Relaxed point defects in SnGe4 (I41/a)

Each is one defect in a periodic cell, named by the atoms that it adds and removes. Nearby atoms may have rearranged, and its site needn't be the most stable one. Unless it was free, the lattice is the bulk crystal's, which may come from another functional.

One interstitial Ge atom (Ge41Sn10, charge -1, atomic moments summing to 0.5 μB), loosely relaxed in r2SCAN+rVV10:
51
Lattice="0 9.2138 -5.8419 9.2138 0 -5.8419 -4.6069 -4.6069 -8.7629" pbc="T T T"
Ge 1.901 3.62 -17.672
Ge 3.625 2.73 -16.178
Sn -0.021 4.522 -16.094
Ge 2.668 0.994 -14.719
Sn 4.579 4.627 -14.628
Ge -1.028 2.711 -14.476
Ge 0.929 1.923 -13.243
Ge 2.727 -3.637 -13.052
Sn 4.526 0.085 -13.107
Ge 6.44 3.642 -13.056
Ge 2.696 5.606 -13.086
Ge -2.771 3.657 -13.035
Ge 1.819 3.705 -11.806
Ge 7.383 5.529 -11.812
Ge -1.958 5.625 -11.807
Sn -0.004 0.042 -11.678
Ge 3.674 7.309 -11.658
Ge 3.601 -1.845 -11.599
Ge -3.66 1.883 -11.587
Ge 5.414 1.99 -11.556
Ge 5.637 6.455 -10.413
Ge 5.517 -2.683 -10.329
Ge -3.697 -2.607 -10.255
Ge 3.529 2.83 -10.292
Sn -0.107 4.601 -10.269
Ge 7.212 1.03 -10.233
Ge 1.855 -0.959 -10.119
Ge -1.911 0.968 -10.121
Ge 2.93 7.593 -9.382
Ge 6.458 -0.908 -8.904
Ge 2.689 1.002 -8.879
Ge -2.79 -0.874 -8.786
Ge 0.931 -2.734 -8.702
Ge -1.016 2.74 -8.677
Ge 8.179 2.709 -8.676
Sn 4.547 4.707 -8.749
Ge 0.916 6.33 -8.602
Ge -0.995 -1.872 -7.434
Ge 0.919 1.892 -7.437
Ge -1.006 7.334 -7.426
Sn 4.581 0.026 -7.322
Ge 6.44 3.66 -7.231
Ge 2.659 5.479 -7.081
Sn -0.057 0.034 -5.914
Sn 9.201 0.017 -5.87
Ge 1.86 3.544 -5.87
Ge 5.58 1.891 -5.75
Ge 3.687 2.749 -4.48
Sn -0.005 4.57 -4.359
Ge 0.728 -0.205 -3.466
Ge 2.751 1.167 -2.905

One interstitial Ge atom (Ge41Sn10, charge -3, atomic moments summing to 0.5 μB), loosely relaxed in r2SCAN+rVV10:
51
Lattice="0 9.2138 -5.8419 9.2138 0 -5.8419 -4.6069 -4.6069 -8.7629" pbc="T T T"
Ge 1.87 3.545 -17.614
Ge 3.676 2.636 -16.239
Sn -0.096 4.592 -16.169
Ge 5.513 6.444 -16.18
Ge 2.665 0.963 -14.741
Sn 4.583 4.512 -14.66
Ge -1.048 2.733 -14.556
Ge 0.901 1.922 -13.301
Sn 4.531 -0.008 -13.164
Ge 8.096 7.146 -13.17
Ge -2.785 3.595 -13.053
Ge 2.748 5.529 -13.1
Ge 2.626 -3.677 -13.022
Ge 6.43 3.561 -13.037
Ge 1.819 3.66 -11.849
Ge -1.946 5.562 -11.818
Sn -0.018 0.044 -11.716
Ge 7.26 5.416 -11.687
Ge 3.591 -1.899 -11.598
Ge -3.584 1.795 -11.579
Ge 5.368 1.879 -11.593
Sn 9.044 9.065 -11.626
Ge 3.453 7.283 -11.516
Ge -1.746 -2.421 -10.774
Ge 5.506 6.462 -10.394
Ge 3.502 2.746 -10.304
Sn -0.054 4.62 -10.258
Ge 7.136 0.939 -10.23
Ge 1.842 -0.992 -10.134
Ge -1.867 0.956 -10.031
Ge -2.844 -1.019 -8.923
Ge 6.45 -1.011 -8.882
Ge 2.701 0.925 -8.846
Sn 4.537 4.632 -8.779
Ge 0.941 -2.792 -8.68
Ge 8.113 2.636 -8.73
Ge -0.964 2.746 -8.652
Ge 0.824 6.477 -8.643
Ge -1.035 -1.9 -7.447
Ge 0.929 1.817 -7.379
Sn 4.565 -0.131 -7.29
Ge 6.444 3.634 -7.256
Ge 2.632 5.553 -7.226
Ge 1.879 3.589 -5.958
Sn -0.119 -0.052 -5.845
Ge 5.556 1.864 -5.824
Ge 3.641 2.686 -4.505
Sn 0.022 4.506 -4.36
Ge 3.459 0.14 -4.13
Ge 1.186 -0.502 -3.646
Ge 0.653 1.233 -1.97

One interstitial Ge atom (Ge41Sn10, charge -5, atomic moments summing to 0.5 μB), loosely relaxed in r2SCAN+rVV10:
51
Lattice="0 9.2138 -5.8419 9.2138 0 -5.8419 -4.6069 -4.6069 -8.7629" pbc="T T T"
Ge 1.88 3.555 -17.582
Sn -0.208 4.536 -16.272
Ge 5.458 6.479 -16.165
Ge 3.655 2.682 -16.143
Ge 2.67 0.962 -14.679
Sn 4.55 4.586 -14.555
Ge -1.053 2.725 -14.524
Ge 0.92 1.998 -13.238
Sn 4.549 -0.013 -13.108
Ge 2.686 -3.719 -13.021
Ge -2.811 3.613 -13.038
Ge 6.418 3.591 -12.969
Ge 2.676 5.581 -12.985
Ge 7.368 5.523 -11.796
Ge -1.982 5.556 -11.775
Sn -0.037 0.089 -11.735
Ge 1.639 3.768 -11.671
Sn 8.997 8.899 -11.719
Ge 3.529 -1.899 -11.567
Ge -3.629 1.817 -11.554
Ge 5.288 1.937 -11.546
Ge 3.748 7.223 -11.472
Ge -1.661 -2.423 -10.865
Ge 3.425 2.801 -10.251
Ge 5.681 6.33 -10.279
Ge 7.057 0.955 -10.222
Ge 1.777 -0.974 -10.104
Ge -1.927 0.908 -10.024
Sn -0.167 4.895 -9.954
Ge 2.057 6.49 -9.594
Ge -2.928 -1.113 -8.952
Ge 6.496 -1.027 -8.87
Ge 2.649 0.936 -8.812
Ge 0.888 -2.835 -8.696
Ge 8.144 2.6 -8.717
Ge -1.045 2.742 -8.664
Sn 4.57 4.577 -8.64
Ge -0.77 6.953 -7.756
Ge -1.105 -1.929 -7.463
Ge 0.864 1.832 -7.364
Sn 4.599 -0.093 -7.332
Ge 6.509 3.579 -7.185
Ge 2.565 5.621 -7.245
Ge 1.844 3.621 -5.967
Sn -0.215 -0.049 -5.87
Ge 5.554 1.819 -5.753
Ge 3.598 2.689 -4.518
Ge 3.105 0.053 -4.272
Sn -0.019 4.522 -4.349
Ge 0.792 -0.629 -3.547
Ge 0.721 1.296 -1.867

Ge in place of one Sn atom (Ge41Sn9, charge -2), loosely relaxed in r2SCAN+rVV10:
50
Lattice="0 9.2138 -5.8419 9.2138 0 -5.8419 -4.6069 -4.6069 -8.7629" pbc="T T T"
Ge 1.912 3.609 -17.583
Ge 3.681 2.67 -16.157
Ge 5.589 6.466 -16.177
Sn 0.009 4.566 -16.039
Ge 2.734 0.957 -14.681
Sn 4.606 4.595 -14.608
Ge -1.043 2.748 -14.444
Ge -3.059 3.788 -13.369
Ge 0.955 1.896 -13.26
Sn 4.62 -0.04 -13.129
Ge 2.781 -3.709 -13.018
Ge 6.491 3.638 -13.025
Ge 2.728 5.577 -13.037
Ge -1.959 5.531 -11.898
Ge 1.878 3.646 -11.769
Ge 7.334 5.583 -11.775
Sn -0.005 0.02 -11.689
Ge -3.592 1.998 -11.672
Ge 3.643 -1.925 -11.568
Ge 5.581 1.861 -11.572
Ge 3.637 7.348 -11.567
Ge -3.603 -2.74 -10.278
Ge 3.64 2.71 -10.316
Sn -0.054 4.656 -10.267
Ge 5.568 6.486 -10.315
Ge -1.896 1.02 -10.151
Ge 1.874 -0.976 -10.135
Ge 7.332 0.969 -10.079
Ge 6.509 -1.005 -8.861
Ge -2.682 -0.938 -8.881
Ge 2.723 0.956 -8.848
Ge 0.964 -2.723 -8.659
Ge -0.963 2.762 -8.673
Sn 4.628 4.593 -8.749
Ge 0.982 6.489 -8.666
Ge 8.3 2.727 -8.638
Ge -0.957 -1.863 -7.386
Ge 0.96 1.905 -7.398
Ge -0.936 7.347 -7.366
Sn 4.632 -0.008 -7.298
Ge 6.518 3.605 -7.187
Ge 2.747 5.58 -7.21
Ge 8.451 0.412 -6.418
Ge 1.856 3.681 -5.934
Sn -0.001 0.029 -5.826
Ge 5.601 1.854 -5.701
Ge 3.625 2.738 -4.496
Ge 1.892 -0.94 -4.262
Sn -0.011 4.649 -4.345
Ge 2.765 0.997 -2.993

Ge in place of one Sn atom (Ge41Sn9, charge -4), loosely relaxed in r2SCAN+rVV10:
50
Lattice="0 9.2138 -5.8419 9.2138 0 -5.8419 -4.6069 -4.6069 -8.7629" pbc="T T T"
Ge 3.852 4.982 -18.507
Ge 1.944 3.651 -17.654
Ge 3.601 2.617 -16.134
Sn -0.018 4.549 -16.108
Ge 2.755 0.861 -14.675
Sn 4.589 4.601 -14.67
Ge -1.006 2.768 -14.4
Ge 0.998 1.855 -13.273
Ge -3.042 3.795 -13.204
Sn 4.646 -0.058 -13.118
Ge 6.478 3.692 -13.062
Ge 2.72 5.568 -13.068
Ge 1.876 3.639 -11.79
Ge -1.92 5.554 -11.805
Ge 7.287 5.678 -11.826
Sn -0.058 -0.021 -11.746
Ge 3.646 -1.973 -11.62
Ge 5.559 1.905 -11.609
Ge -3.621 1.97 -11.599
Ge 3.598 7.376 -11.623
Ge -3.735 -2.794 -10.294
Ge 5.589 -2.666 -10.31
Ge 3.62 2.722 -10.318
Ge 5.517 6.527 -10.338
Ge 1.837 -0.999 -10.194
Sn -0.012 4.673 -10.229
Ge -1.917 0.949 -10.144
Ge 7.307 1.008 -10.11
Ge -2.707 -1.019 -8.877
Ge 2.671 0.934 -8.892
Ge 6.475 -0.937 -8.845
Sn 4.594 4.633 -8.757
Ge 0.949 -2.754 -8.7
Ge -0.992 2.747 -8.697
Ge 8.251 2.81 -8.695
Ge 0.96 6.561 -8.621
Ge -0.946 -1.902 -7.392
Ge 0.931 1.922 -7.42
Sn 4.577 0.082 -7.299
Ge -0.953 7.52 -7.339
Ge 6.432 3.557 -7.194
Ge 2.724 5.623 -7.189
Ge 8.176 0.581 -6.333
Sn -0.028 0.036 -5.85
Ge 1.806 3.707 -5.938
Ge 5.822 1.721 -5.594
Ge 3.64 2.694 -4.623
Sn -0.065 4.717 -4.397
Ge 1.873 -0.916 -4.28
Ge 2.707 1.052 -3.014

Ge in place of one Sn atom (Ge41Sn9, charge -3, atomic moments summing to 0.5 μB), relaxed in r2SCAN+rVV10:
50
Lattice="0 9.2138 -5.8419 9.2138 0 -5.8419 -4.6069 -4.6069 -8.7629" pbc="T T T"
Ge 3.817 4.986 -18.618
Ge 1.984 3.624 -17.655
Ge 3.605 2.603 -16.105
Sn 0.005 4.583 -16.125
Ge 5.61 6.543 -16.126
Ge 2.662 0.889 -14.66
Sn 4.583 4.603 -14.654
Ge -1.105 2.828 -14.45
Ge 0.888 1.906 -13.256
Sn 4.592 -0.035 -13.119
Ge 6.472 3.673 -13.06
Ge 2.707 5.576 -13.065
Ge -3.049 3.817 -13.03
Ge 1.87 3.644 -11.794
Ge -1.879 5.586 -11.755
Ge 7.299 5.653 -11.827
Sn -0.046 -0.036 -11.743
Ge 3.697 -2.006 -11.637
Ge -3.621 1.92 -11.558
Ge 5.559 1.895 -11.594
Ge 3.61 7.37 -11.622
Ge -3.716 -2.769 -10.3
Ge 3.619 2.729 -10.324
Ge 5.538 6.519 -10.347
Ge 1.873 -1.029 -10.215
Sn 0.014 4.66 -10.208
Ge -1.889 0.927 -10.124
Ge 7.321 1.008 -10.107
Ge -2.74 -0.999 -8.855
Ge 2.677 0.93 -8.912
Ge 6.481 -0.93 -8.836
Sn 4.589 4.646 -8.76
Ge 0.943 -2.735 -8.695
Ge -0.99 2.742 -8.692
Ge 8.268 2.822 -8.704
Ge 0.953 6.565 -8.631
Ge -0.965 -1.885 -7.387
Ge 0.936 1.91 -7.429
Sn 4.575 0.073 -7.307
Ge -0.96 7.488 -7.341
Ge 6.432 3.564 -7.21
Ge 2.703 5.623 -7.193
Ge 8.175 0.581 -6.41
Ge 1.843 3.682 -5.951
Sn -0.015 0.036 -5.846
Ge 5.832 1.717 -5.638
Ge 3.673 2.679 -4.618
Sn -0.035 4.706 -4.415
Ge 1.882 -0.922 -4.281
Ge 2.713 1.05 -3.027

One interstitial Ge atom (Ge81Sn20, charge +2), relaxed in r2SCAN+rVV10:
101
Lattice="9.2138 9.2138 -5.8419 13.8207 -4.6069 -2.921 0 -9.2138 -11.6838" pbc="T T T"
Ge 21.156 -3.652 -18.878
Ge 20.322 -5.576 -17.621
Ge 16.556 -3.635 -17.6
Sn 9.222 -0.006 -17.514
Ge 12.854 -1.88 -17.402
Ge 12.855 -6.503 -16.154
Ge 14.785 -2.723 -16.16
Sn 9.214 -4.606 -16.052
Sn 18.441 -4.605 -16.06
Ge 16.552 -8.262 -15.952
Ge 11.086 -0.981 -15.951
Ge 20.317 -0.981 -15.952
Ge 15.706 -10.19 -14.704
Ge 11.928 -8.251 -14.705
Ge 15.714 -0.978 -14.698
Ge 11.936 0.947 -14.697
Sn 4.612 -4.614 -14.597
Sn 13.815 -4.602 -14.611
Ge 8.256 -6.482 -14.491
Ge 17.459 -6.487 -14.512
Ge 10.187 -2.728 -14.491
Ge 19.401 -2.723 -14.492
Ge 10.172 1.85 -13.252
Ge 8.278 -11.12 -13.215
Sn 13.799 -9.246 -13.159
Ge 10.179 -7.332 -13.241
Ge 8.248 -1.891 -13.24
Ge 17.46 -1.895 -13.234
Sn 13.809 -0.03 -13.151
Sn 4.58 -9.201 -13.111
Ge 15.708 -5.551 -13.066
Ge 6.49 -5.574 -13.041
Ge 11.939 -3.645 -13.04
Ge 11.086 -5.566 -11.791
Ge 7.328 -3.639 -11.788
Ge 16.541 -3.641 -11.776
Ge 11.048 3.616 -11.773
Sn 9.243 -9.218 -11.679
Ge 14.693 -7.28 -11.667
Sn 9.215 -0.013 -11.672
Sn 18.439 -0.015 -11.677
Ge 12.851 -11.107 -11.575
Ge 5.59 -7.321 -11.576
Ge 12.862 -1.898 -11.572
Ge 14.816 1.829 -11.573
Ge 3.62 -6.537 -10.333
Ge 12.815 -6.479 -10.309
Ge 5.582 -2.69 -10.345
Ge 14.788 -2.731 -10.314
Ge 22.062 2.716 -10.301
Sn 9.209 -4.597 -10.236
Ge 12.808 2.609 -10.218
Sn 9.195 4.613 -10.188
Ge 7.329 -8.284 -10.137
Ge 11.083 -1.01 -10.126
Ge 7.333 0.966 -10.119
Ge 16.573 0.95 -10.092
Ge 11.952 -8.264 -8.87
Ge 6.504 -0.964 -8.864
Ge 15.71 -0.98 -8.857
Sn 4.614 -4.612 -8.847
Sn 13.821 -4.608 -8.758
Ge 11.886 0.858 -8.759
Ge 8.345 -6.556 -8.725
Ge 10.191 -2.749 -8.652
Ge 8.243 2.711 -8.649
Ge 17.482 2.711 -8.645
Sn 13.829 4.603 -8.644
Ge 10.175 6.494 -8.642
Ge 10.219 -7.36 -7.381
Ge 8.26 -1.866 -7.413
Ge 17.458 -1.89 -7.394
Ge 10.147 1.883 -7.36
Ge 19.405 1.873 -7.386
Ge 6.589 -5.617 -7.268
Ge 2.622 -3.603 -7.283
Sn 4.624 0.016 -7.315
Sn 13.847 -0.027 -7.266
Ge 11.941 -3.65 -7.185
Ge 6.494 3.635 -7.187
Ge 15.751 3.617 -7.156
Ge 11.9 5.585 -7.156
Ge 11.113 -5.584 -5.939
Ge 7.396 -3.622 -5.932
Ge 11.102 3.63 -5.92
Ge 7.336 5.567 -5.929
Ge 4.586 -4.62 -5.813
Sn 9.212 -0.01 -5.808
Ge 12.86 -1.9 -5.721
Ge 3.622 -1.836 -5.734
Ge 5.577 1.887 -5.727
Ge 14.797 1.874 -5.717
Ge 14.79 -2.739 -4.469
Sn 9.241 -4.632 -4.355
Ge 5.623 -2.634 -4.393
Ge 1.858 -0.965 -4.252
Ge 11.099 -0.976 -4.273
Ge 7.334 0.988 -4.269
Ge 2.728 0.97 -3.014
Ge 6.539 -0.882 -2.918
Ge 10.199 -2.727 -2.814
